Relaxed surfaces of GaInTe5 (I-4)

Miller indices refer to the conventional cell with roughly a = 8.1 Å, c = 7.2 Å. A slab's termination, or an adsorbate's site, needn't be the most stable one. Unless it was free, the lattice is the bulk crystal's, which may come from another functional.

A (100) slab (4 Ga, 4 In and 20 Te atoms), relaxed in r2SCAN+rVV10:
28
Lattice="7.1222 0 0 0 8.049 0 0 0 29.4701" pbc="T T F"
Te 5.519 6.494 7.184
Te 1.632 1.432 7.275
In 3.604 7.912 8.551
Ga 7.083 7.933 8.649
Te 1.717 3.925 8.98
Te 5.428 1.46 10.07
Te 1.693 6.692 10.274
Te 5.235 5.387 11.181
Te 1.908 2.507 11.355
Te 5.325 8.019 12.617
Ga 3.595 4.08 12.785
In 7.105 4.064 12.798
Te 1.906 5.583 14.135
Te 5.219 2.575 14.257
Te 1.658 1.45 15.213
Te 5.467 6.491 15.335
Ga 0.034 7.994 16.685
In 3.544 8.009 16.672
Te 1.764 4.054 16.853
Te 5.469 1.518 18.115
Te 1.673 6.686 18.289
Te 5.254 5.382 19.196
Te 1.867 2.565 19.4
Te 5.278 0.099 20.49
Ga 3.522 4.141 20.821
In 0.043 4.161 20.919
Te 5.193 2.592 22.195
Te 1.958 5.58 22.286

A (110) slab (6 Ga, 6 In and 30 Te atoms), relaxed in r2SCAN+rVV10 with the first 20 atoms held:
42
Lattice="6.7138 0 0 -0.8417 12.0756 0 0 0 31.4146" pbc="T T F"
Te 3.868 4.382 12.089
Te 0.09 10.419 12.089
Te 3.357 0 12.862
Te -0.421 6.038 12.862
Te 5.907 1.456 13.634
Te 2.129 7.494 13.634
Te 2.061 3.529 15.619
Te 4.997 9.567 15.619
Ga 0 0 15.707
In 4.825 3.019 15.707
Ga 2.936 6.038 15.707
In 1.047 9.057 15.707
Te 5.575 5.728 15.796
Te 1.798 11.766 15.796
Te 5.757 1.363 17.78
Te 1.979 7.4 17.78
Te 1.468 3.019 18.553
Te 4.404 9.057 18.553
Te 4.018 4.475 19.326
Te 0.24 10.513 19.326
Te 1.598 2.967 7.695
Te 0.238 10.507 7.852
Te 3.929 4.407 8.019
Te 3.953 0.513 9.926
Te 0.167 6.567 9.92
Te 3.674 8.795 9.862
Ga 1.092 9.141 9.9
In 5.834 11.885 9.909
Ga 4.826 2.97 10.106
In 2.94 6.196 10.144
Te 0.767 2.624 10.317
Te 3.905 0.539 21.062
Ga 1.13 8.927 21.281
In 5.836 12.069 21.329
Ga 4.829 3.123 21.427
Te 0.726 2.675 21.477
Te 3.749 8.687 21.496
In 2.92 5.921 21.581
Te 0.214 6.555 21.58
Te 0.254 10.484 23.416
Te 3.985 4.267 23.545
Te 3.199 0.164 23.713

A (101) slab (3 Ga, 3 In and 15 Te atoms), relaxed in r2SCAN+rVV10 with the first 7 atoms held:
21
Lattice="6.7138 0 0 -1.8889 6.4426 0 0 0 28.4817" pbc="T T F"
Te 4.86 3.298 12.504
Ga 5.667 0.784 12.819
Te 1.592 0.561 13.052
Te 2.31 3.298 14.153
Te 2.902 6.129 15.077
In -1.047 5.812 15.486
Te -0.115 3.205 15.978
Te 0.971 6.217 6.884
Te 4.53 3.583 7.672
Ga 2.12 4.431 8.252
Te -1.268 6.267 8.605
Te 1.072 2.639 9.836
In 3.854 2.241 10.076
Te 2.821 6.107 10.592
Te 1.968 0.401 17.838
Ga 0.827 4.356 18.206
Te 3.47 4.141 18.388
Te 5.925 0.4 19.676
In 2.56 2.22 20.21
Te -0.016 3.244 20.48
Te 3.886 0.36 21.633

A (100) slab (6 Ga, 6 In and 30 Te atoms), relaxed in r2SCAN+rVV10 with the first 14 atoms held:
42
Lattice="7.1222 0 0 0 8.049 0 0 0 37.5191" pbc="T T F"
Te 1.663 1.403 15.219
Te 5.46 6.521 15.344
Ga 0 0 16.747
In 3.561 0 16.747
Te 1.781 4.025 16.747
Te 5.46 1.528 18.151
Te 1.663 6.646 18.276
Te 5.224 5.428 19.244
Te 1.898 2.496 19.368
Te 5.342 0 20.772
In 0 4.025 20.772
Ga 3.561 4.025 20.772
Te 1.898 5.553 22.175
Te 5.224 2.621 22.3
Te 5.507 6.496 7.181
Te 1.623 1.424 7.274
In 3.595 7.909 8.557
Ga 7.069 7.933 8.652
Te 1.704 3.92 8.962
Te 5.415 1.465 10.064
Te 1.679 6.686 10.275
Te 5.221 5.409 11.165
Te 1.898 2.511 11.335
Te 5.314 8.038 12.633
Ga 3.594 4.076 12.758
In 7.084 4.062 12.768
Te 1.893 5.566 14.134
Te 5.207 2.591 14.24
Te 1.646 1.433 23.279
Te 5.454 6.508 23.386
Ga 0.033 7.998 24.761
In 3.522 8.012 24.752
Te 1.753 4.035 24.886
Te 5.459 1.514 26.184
Te 1.66 6.664 26.354
Te 5.24 5.388 27.244
Te 1.854 2.559 27.455
Te 5.266 0.105 28.557
Ga 3.508 4.141 28.867
In 0.034 4.165 28.962
Te 5.184 2.6 30.246
Te 1.946 5.578 30.338
